Relaxed structures: amorphous Zn63Hf25Mg12 oxide

A learned potential made each cell by melting and quenching, and DFT then relaxed it at 0 K.

A cell of the glass, with its volume free (Hf11Mg5O55Zn28), relaxed in r2SCAN+rVV10:
99
Lattice="10.6301 0 0 0 10.6301 0 0 0 10.6301" pbc="T T T"
Mg 3.666 0.339 0.145
O 5.796 4.143 0.133
Mg 9.193 1.654 0.318
O 0.533 4.47 0.366
Zn 7.129 10.007 0.579
Hf 9.946 8.778 0.749
O 5.64 0.673 0.777
Zn 1.938 5.841 0.836
O 3.004 4.166 1.021
O 2.125 1.387 1.098
Mg 7.649 6.848 1.067
Zn 7.423 3.912 1.249
O 0.872 7.398 1.179
Zn 4.699 5.066 1.437
O 8.754 5.29 1.531
O 3.373 9.485 1.491
O 5.758 6.695 1.588
O 8.106 8.613 1.789
Zn 10.345 4.042 2.011
O 9.853 2.075 2.076
O 0.128 9.815 2.281
Zn 6.048 1.399 2.598
Zn 3.458 2.863 2.617
Hf 0.951 0.966 2.724
O 7.043 3.161 2.984
Zn 1.095 8.107 3.001
O 4.652 4.231 3.225
O 7.689 0.621 3.265
O 4.316 1.113 3.324
O 1.699 2.856 3.344
Zn 5.823 7.013 3.54
Zn 7.809 9.356 3.501
Hf 3.739 9.613 3.45
Zn 9.092 5.855 3.579
O 2.804 7.847 3.83
O 5.728 8.951 3.816
Hf 8.708 2.2 3.892
O 9.923 4.066 3.935
O 10.155 7.43 3.894
O 2.059 0.008 4.084
O 7.268 5.772 4.111
O 10.463 1.428 4.629
Hf 6.044 4.234 4.643
Hf 0.969 3.348 5.139
O 4.925 6.068 5.136
Zn 3.634 1.26 5.203
Zn 2.971 6.519 5.189
O 8.403 9.342 5.308
O 7.64 2.886 5.49
O 1.865 5.04 5.626
Zn 5.935 9.456 5.724
O 4.014 10.014 5.742
Hf 9.907 8.118 5.765
O 4.756 2.843 5.853
Zn 0.759 0.447 6.114
O 2.165 2.04 6.342
O 9.643 6.285 6.333
Zn 8.563 4.704 6.499
Zn 6.399 1.945 6.633
O 10.257 3.634 6.633
O 0.944 9.097 6.558
O 6.65 4.879 6.805
Hf 5.276 6.419 7.118
O 3.329 7.18 7.143
Mg 8.397 10.305 7.063
O 6.537 0.144 7.156
Zn 0.594 5.32 7.155
O 6.143 8.188 7.185
Zn 2.941 9.128 7.169
O 9.883 0.86 7.463
Hf 3.676 3.011 7.735
O 9.12 8.627 7.744
O 4.387 4.849 8.143
O 5.751 2.633 8.336
Zn 9.806 2.762 8.265
Zn 0.211 8.1 8.45
Zn 5.405 9.729 8.43
O 2.019 3.913 8.547
O 8.766 4.521 8.682
Zn 2.737 5.95 8.691
O 0.765 6.333 8.773
Zn 7.681 7.828 8.77
Hf 6.761 4.331 8.944
O 3.559 9.694 9.04
Zn 10.578 0.182 9.105
O 6.368 6.325 9.088
O 3.507 1.974 9.487
O 0.129 2.02 9.805
O 6.341 8.847 9.916
O 0.759 9.292 9.884
Mg 9.897 5.583 9.981
Zn 5.825 2.117 10.226
O 7.769 2.709 10.285
O 8.989 7.306 10.265
Hf 1.88 2.963 10.374
O 3.321 6.82 10.36
Zn 5.154 7.402 10.452
O 8.991 10.413 10.518
Zn 2.485 8.577 10.598

A cell of the glass, with its volume free (Hf11Mg6O56Zn28), relaxed in r2SCAN+rVV10:
101
Lattice="10.7229 0 0 0 10.7229 0 0 0 10.7229" pbc="T T T"
Zn 9.656 6.351 0.061
O 0.799 5.661 0.153
Mg 6.867 3.737 0.266
O 0.025 2.452 0.365
Mg 5.904 0.858 0.634
O 9.644 10.661 0.838
O 3.55 6.839 1.045
Zn 7.219 6.289 1.143
O 7.847 1.961 1.288
Zn 0.916 3.949 1.256
O 0.749 8.715 1.311
Zn 1.657 7.071 1.381
O 5.335 2.638 1.512
Zn 4.947 8.194 1.458
O 2.807 3.742 1.553
Zn 9.583 8.809 1.838
O 5.606 10.025 1.771
Hf 1.896 10.376 1.804
O 9.155 6.825 1.946
Hf 9.809 1.678 1.994
O 7.113 4.562 2.089
O 3.331 0.937 2.411
Zn 3.447 5.546 2.464
O 6.084 7.098 2.578
O 10.207 3.673 2.676
O 3.189 9.06 2.779
O 0.638 0.707 2.96
Hf 6.885 2.776 2.951
Hf 3.757 2.805 3.123
Zn 10.296 5.735 3.063
O 1.574 6.115 3.185
Zn 7.381 8.037 3.522
Hf 4.692 10.471 3.503
O 4.601 4.56 3.632
O 8.947 9.121 3.649
O 8.51 1.608 3.726
Mg 6.29 5.534 3.763
O 5.413 1.64 3.9
Zn 7.805 10.654 4.255
Zn 9.275 3.641 4.431
O 7.334 3.986 4.602
Zn 2.577 8.573 4.578
O 6.158 9.525 4.614
Zn 1.501 1.068 4.767
O 2.701 2.59 4.912
O 3.229 10.426 5.011
O 10.129 5.485 5.081
O 6.908 6.893 5.122
Mg 1.446 6.135 5.203
Mg 9.985 9.043 5.435
O 0.989 8.1 5.621
O 0.18 0.106 5.802
O 10.164 2.722 5.844
O 3.288 7.258 5.936
Zn 8.472 6.031 6.031
O 8.353 10.183 6.091
Zn 6.613 3.679 6.406
Hf 6.91 8.595 6.427
Zn 4.252 10.561 6.614
Hf 9.252 1.172 6.655
Zn 0.008 4.312 6.688
O 4.821 4.372 6.694
O 1.902 4.785 6.701
Zn 4.724 6.264 6.693
O 8.815 7.859 6.712
O 7.404 1.942 6.87
Hf 3.203 3.175 6.945
O 4.594 1.705 7.174
O 7.856 4.862 7.43
O 5.956 10.077 7.439
Zn 1.16 0.016 7.455
Hf 2.058 7.997 7.51
O 6.062 7.254 7.707
O 1.93 1.69 7.941
O 2.99 9.764 7.884
O 0.508 6.651 7.957
Zn 9.76 7.878 8.327
Hf 6.179 1.198 8.363
O 0.522 9.199 8.432
O 9.795 1.08 8.553
O 10.629 4.006 8.633
O 3.009 6.741 8.795
Mg 8.702 3.89 8.877
Zn 6.756 5.823 8.859
O 2.901 3.789 9.021
Hf 1.54 5.252 8.976
Zn 3.127 0.547 9.245
Zn 0.611 2.221 9.278
O 7.37 2.552 9.459
O 4.702 1.432 9.863
O 7.003 10.661 9.877
O 5.431 4.748 10.044
Zn 4.449 6.407 10.069
O 9.152 8.196 10.124
Zn 7.273 8.824 10.053
Zn 8.607 1.039 10.167
O 8.168 5.235 10.241
Zn 0.124 9.716 10.246
Zn 4.112 3.316 10.545
O 1.868 0.092 10.618
O 6.128 7.452 10.589

A cell of the glass, with its volume free (Hf11Mg5O55Zn28), relaxed in r2SCAN+rVV10:
99
Lattice="10.7253 0 0 0 10.7253 0 0 0 10.7253" pbc="T T T"
Zn 5.882 1.584 0.123
O 1.583 5.777 0.202
O 4.187 5.088 0.282
Zn 9.075 1.939 0.406
O 10.473 3.304 0.391
Zn 9.13 4.86 0.515
Mg 1.654 9.295 0.567
Zn 3.478 6.816 0.66
O 7.515 4.032 0.898
O 1.15 0.388 1.122
Mg 10.315 7.5 1.114
O 2.352 2.75 1.177
O 5.503 2.669 1.552
Hf 1.019 4.433 1.577
Zn 7.99 10.38 1.609
O 3.886 0.029 1.69
Zn 3.877 3.934 1.891
O 6.393 9.233 1.954
O 10.217 5.67 2.115
O 9.082 8.769 2.099
O 1.135 8.233 2.195
O 8.776 1.402 2.299
O 4.019 7.437 2.426
Zn 7.468 7.75 2.501
Hf 2.026 1.088 2.783
Hf 7.013 3.857 2.868
Zn 5.181 1.432 2.982
O 2.323 5.082 2.975
Hf 4.658 9.278 2.964
O 7.396 6.017 3.236
Zn 2.233 7.03 3.21
O 0.75 2.864 3.252
O 5.133 4.483 3.305
Zn 10.629 9.296 3.299
O 0.416 0.369 3.792
Mg 9.294 5.707 3.792
Hf 9.754 1.898 3.939
O 3.52 2.088 3.856
O 8.798 3.798 3.982
Zn 5.274 6.206 4.027
O 2.916 10.035 4.003
O 6.614 2.356 4.16
O 5.546 10.668 4.268
Zn 1.345 4.285 4.533
O 5.338 8.014 4.584
O 10.084 8.345 5.005
O 8.685 0.675 5.091
Zn 4.366 3.481 5.127
O 2.284 7.061 5.186
Zn 3.656 0.722 5.337
O 10.575 5.471 5.292
Hf 6.747 0.925 5.603
Zn 2.801 8.963 5.616
O 2.579 4.005 5.929
O 4.998 5.245 5.868
Zn 9.099 9.688 6.005
Zn 9.216 4.167 6.119
Hf 0.441 7.228 6.204
O 10.407 2.647 6.273
O 5.11 1.942 6.456
Zn 3.172 5.78 6.531
Hf 5.729 8.461 6.45
O 7.173 9.799 6.487
O 4.284 9.833 6.742
O 2.36 1.076 6.752
O 7.597 4.332 7.044
Zn 1.547 2.831 7.059
O 7.261 7.156 7.056
O 1.711 8.608 7.218
O 10.171 10.307 7.469
O 7.617 1.393 7.601
Zn 9.596 1.466 7.593
Hf 6.068 5.532 7.59
O 4.676 7.179 7.656
Zn 1.358 10.453 7.707
Zn 6.415 2.811 7.807
O 10.069 6.892 7.803
Zn 3.93 0.876 7.945
O 2.162 6.091 8.223
Zn 3.068 7.887 8.527
O 5.329 3.992 8.78
Hf 8.343 7.245 8.841
Zn 7.164 10.707 8.909
O 1.971 3.123 8.958
O 8.124 9.114 9.319
O 2.391 0.292 9.421
O 5.247 0.532 9.356
Mg 0.588 6.655 9.389
Zn 9.971 9.88 9.412
Zn 2.901 4.712 9.517
O 6.819 6.134 9.471
O 10.221 1.164 9.558
O 0.307 8.511 10.189
Hf 1.298 1.796 10.309
O 9.483 6.428 10.32
O 3.28 8.463 10.37
Mg 6.013 4.705 10.505
Zn 4.006 10.267 10.484
O 7.604 0.767 10.715

A cell of the glass, with its volume free (Hf11Mg5O54Zn27), relaxed in r2SCAN+rVV10:
97
Lattice="10.654 0 0 0 10.654 0 0 0 10.654" pbc="T T T"
Mg 9.041 4.843 0.101
O 9.207 9.338 0.101
Hf 5.426 9.79 0.09
Mg 3.312 4.737 0.335
Zn 0.957 7.237 0.334
O 0.61 0.494 0.387
O 2.157 3.025 0.423
O 6.667 8.008 0.58
O 4.953 5.906 0.724
Zn 6.003 4.195 0.753
O 9.763 3.257 1.112
Hf 8.562 7.651 1.26
O 4.048 8.956 1.307
O 6.324 0.266 1.491
O 8.237 5.767 1.686
Hf 10.29 10.149 1.836
O 0.156 8.095 1.936
O 6.76 3.249 2.168
Zn 4.916 7.344 2.205
Zn 5.439 1.892 2.327
Zn 2.47 2.715 2.322
O 3.451 4.428 2.287
Zn 8.656 2.614 2.494
Zn 2.953 10.026 2.476
O 8.912 0.733 2.604
O 3.672 1.269 2.572
O 8.525 8.824 2.944
O 1.117 0.081 3
Zn 7.393 4.882 3.152
O 3.449 7.056 3.532
Hf 7.187 10.524 3.46
O 6.3 6.296 3.731
O 5.892 9.003 3.688
Zn 0.529 7.732 3.754
O 1.429 3.333 3.876
Hf 2.75 5.267 3.883
O 8.749 3.803 4.099
O 5.959 1.356 4.282
O 0.884 5.961 4.34
Zn 7.374 7.824 4.28
Zn 1.103 1.484 4.353
O 3.145 9.775 4.477
Zn 4.137 0.786 4.581
Zn 10.564 4.322 4.657
Zn 4.353 8.366 4.791
O 0.263 8.836 5.256
O 7.911 0.05 5.359
O 3.974 4.888 5.443
Zn 5.74 5.816 5.485
O 2.793 1.603 5.767
Zn 1.774 10.109 5.78
Zn 8.239 3.541 5.891
O 0.274 0.874 6.011
Zn 9.537 10.117 6.047
O 7.665 7.967 6.144
Mg 6.506 1.146 6.275
Zn 3.611 3.222 6.334
O 4.885 7.406 6.402
O 10.288 3.728 6.564
O 5.296 10.27 6.599
O 6.985 4.873 6.65
Zn 0.505 7.811 6.793
Zn 1.188 2.372 6.972
Mg 3.607 5.97 7.123
Zn 8.201 6.311 7.089
O 4.959 2.307 7.367
O 7.559 2.455 7.428
Hf 6.205 8.706 7.406
O 2.268 4.218 7.478
O 2.042 6.973 7.61
Zn 3.955 0.491 7.712
O 10.02 6.493 7.664
O 2.338 9.951 7.657
O 10.053 9.398 7.911
Zn 9.379 2.705 7.999
Hf 6.04 3.702 8.365
Hf 0.907 5.311 8.394
O 4.991 5.427 8.382
O 7.46 7.387 8.639
O 1.626 1.698 8.801
Zn 2.942 8.345 8.759
Mg 9.341 7.933 9.024
O 6.726 10.038 9.001
Hf 0.802 10.41 9.002
O 4.855 8.175 9.087
O 9.74 1.222 9.165
O 10.263 3.988 9.297
Zn 8.378 10.634 9.527
O 4.135 0.275 9.713
O 7.202 4.728 9.801
Hf 5.983 6.579 9.781
O 1.438 8.764 9.919
Zn 3.392 1.983 9.964
O 4.84 3.305 10.059
O 1.846 5.739 10.127
Hf 0.345 2.44 10.486
O 9.73 6.697 10.461

A cell of the glass, with its volume free (Hf11Mg5O55Zn28), relaxed in r2SCAN+rVV10:
99
Lattice="10.7005 0 0 0 10.7005 0 0 0 10.7005" pbc="T T T"
Zn 0.76 3.714 0.245
Zn 10.11 7.037 0.42
O 2.934 8.456 0.401
O 7.04 6.309 0.455
O 8.774 8.537 0.539
Zn 2.878 6.557 0.718
Zn 4.92 3.545 0.859
O 5.651 9.584 0.949
Hf 6.771 0.625 1.017
Hf 7.851 4.548 1.001
O 8.021 2.403 1.263
O 1.713 5.156 1.431
O 3.386 2.552 1.492
Zn 6.325 7.779 1.494
O 0.438 10.139 1.51
O 0.511 2.639 1.852
O 4.431 7.126 1.958
Zn 3.858 9.026 1.995
O 6.084 4.383 2.209
Hf 9.639 9.212 2.35
O 10.149 7.226 2.473
O 8.038 10.407 2.487
Zn 1.107 0.858 2.581
Zn 0.214 5.482 2.628
O 5.893 1.422 2.652
Zn 2.112 3.583 2.663
O 8.947 4.75 2.701
Zn 4.038 1.486 3.018
O 3.074 10.467 3.051
Zn 5.313 5.98 3.183
Mg 9.838 2.897 3.317
O 6.922 7.345 3.428
Zn 6.594 3.085 3.554
Zn 8.613 6.429 3.718
Zn 7.382 0.628 4.049
O 0.278 1.412 4.221
O 0.5 4.345 4.195
O 8.214 2.374 4.333
O 3.019 2.744 4.263
O 10.182 9.294 4.302
O 4.067 5.496 4.508
Zn 3.786 9.918 4.745
Zn 6.355 8.635 4.751
O 5.847 10.669 5.004
O 5.581 2.854 5.247
Zn 1.622 2.125 5.441
Zn 0.228 8.01 5.436
O 4.504 8.299 5.418
Zn 10.358 0.114 5.536
O 9.491 6.52 5.485
Hf 3.991 3.945 5.673
Mg 3.485 6.784 5.893
Hf 0.271 5.025 6.043
O 1.549 6.679 6.081
O 3.319 0.316 6.283
Zn 8.352 2.376 6.272
O 8.73 0.41 6.427
Hf 5.191 1.188 6.548
O 7.094 8.653 6.504
O 2.007 4 6.684
O 0.917 1.139 6.9
O 9.494 3.82 6.852
Zn 8.406 7.319 6.95
O 0.639 8.995 7.121
O 4.32 5.448 7.207
Zn 5.107 8.553 7.34
O 6.926 1.82 7.542
O 4.223 2.739 7.518
Hf 2.057 10.301 7.76
Hf 7.594 10.306 7.811
O 3.047 8.438 7.886
O 5.564 10.411 7.896
O 10.604 5.899 7.998
O 7.655 6.053 8.273
Hf 1.353 7.308 8.293
O 8.63 8.701 8.491
Zn 0.642 1.882 8.631
Hf 3.13 4.255 8.582
Hf 9.107 4.693 8.691
Mg 5.686 5.89 8.748
Zn 6.023 2.758 9.004
O 5.648 7.825 9.11
O 0.556 0.04 9.311
O 2.43 5.951 9.382
O 10.175 3.044 9.495
O 2.132 2.866 9.633
O 3.119 10.619 9.554
O 7.574 3.761 9.728
O 4.81 4.367 9.744
Mg 7.566 7.62 9.756
Zn 9.722 9.65 9.775
O 7.976 0.307 9.858
O 0.517 8.087 9.917
Zn 4.422 9.09 9.926
Zn 8.776 2.018 10.218
Zn 3.424 1.549 10.48
O 5.447 1.744 10.578
O 9.61 5.256 10.68
Mg 1.558 9.696 10.675

A cell of the glass, with its volume free (Hf11Mg6O56Zn28), relaxed in r2SCAN+rVV10:
101
Lattice="10.7164 0 0 0 10.7164 0 0 0 10.7164" pbc="T T T"
O 7.955 1.804 0.009
Zn 9.525 6.798 0.166
O 2.066 0.696 0.299
O 2.125 6.164 0.312
O 2.755 3.363 0.386
Hf 6.255 5.156 0.508
Mg 6.967 8.306 0.498
Hf 5.952 1.5 0.762
O 7.644 6.563 0.943
O 10.357 3.113 0.981
O 5.381 3.352 1.101
Zn 1.327 2.233 1.222
Hf 3.009 9.906 1.418
Zn 10.432 10.334 1.524
O 7.804 4.162 1.611
O 3.59 8.008 1.685
O 1.078 9.04 1.661
O 4.381 0.63 1.851
O 10.358 6.31 1.852
Mg 1.59 6.887 2.025
Zn 3.56 4.181 2.115
O 5.147 5.572 2.227
Zn 8.815 2.34 2.339
Zn 0.088 4.463 2.363
O 6.603 8.761 2.389
O 9.119 0.297 2.634
O 6.867 1.7 2.616
Zn 8.568 5.715 2.658
Zn 5.114 7.454 2.694
Mg 6.131 3.56 2.947
O 1.895 4.863 3.007
Zn 7.036 10.57 2.972
O 1.51 1.706 3.053
O 2.846 9.905 3.534
O 4.22 2.959 3.608
Zn 0.989 9.074 3.607
O 9.634 3.566 3.669
Hf 3.31 1.173 3.925
Zn 7.566 8.126 3.948
O 1.807 7.325 4.05
O 8.583 6.665 4.354
Mg 0.382 2.434 4.595
Zn 9.174 0.029 4.671
O 6.515 4.24 4.722
O 5.226 7.805 4.752
Zn 3.321 8.384 4.82
O 7.443 9.877 4.794
Hf 1.888 5.475 4.953
O 10.506 9.336 5.015
Zn 5.642 5.94 5.25
O 4.676 0.465 5.288
Mg 8.274 3.366 5.314
Zn 4.733 3.546 5.38
O 3.739 5.391 5.377
O 9.489 1.687 5.509
O 2.025 1.314 5.555
Zn 9.936 7.485 5.576
Zn 5.748 9.545 5.626
O 1.022 3.86 5.873
Zn 1.052 10.383 6.126
O 9.026 4.665 6.528
O 0.704 6.422 6.536
O 2.595 9.132 6.475
Zn 3.671 0.071 6.959
Zn 7.898 6.09 7.006
O 7.113 2.493 7.062
Zn 2.313 2.614 7.071
O 8.708 7.756 7.078
O 4.234 3.147 7.156
O 6.101 5.517 7.213
Zn 6.502 0.751 7.4
Mg 9.436 1.422 7.403
Hf 10.63 4.688 7.629
Zn 1.892 7.673 7.587
O 5.404 9.925 7.568
O 0.194 0.188 7.726
O 8.189 0.093 8.128
Hf 5.871 3.522 8.249
O 2.686 0.997 8.346
O 1.662 3.935 8.427
Zn 5.11 6.549 8.431
O 3.184 6.623 8.528
Zn 9.677 8.391 8.498
O 9.825 2.935 8.552
O 0.791 8.496 8.979
Hf 1.305 10.426 9.297
Zn 5.137 9.452 9.395
O 5.326 1.912 9.502
O 9.918 5.418 9.469
O 7.27 4.322 9.589
O 4.785 4.818 9.663
Hf 2.765 4.892 9.73
Zn 3.399 1.863 9.937
O 3.263 9.457 10.043
Hf 8.4 10.656 10.009
O 5.511 7.537 10.052
Hf 9.056 3.602 10.226
O 8.753 8.624 10.271
O 10.348 0.19 10.4
Zn 3.423 7.525 10.435
O 6.473 10.243 10.693
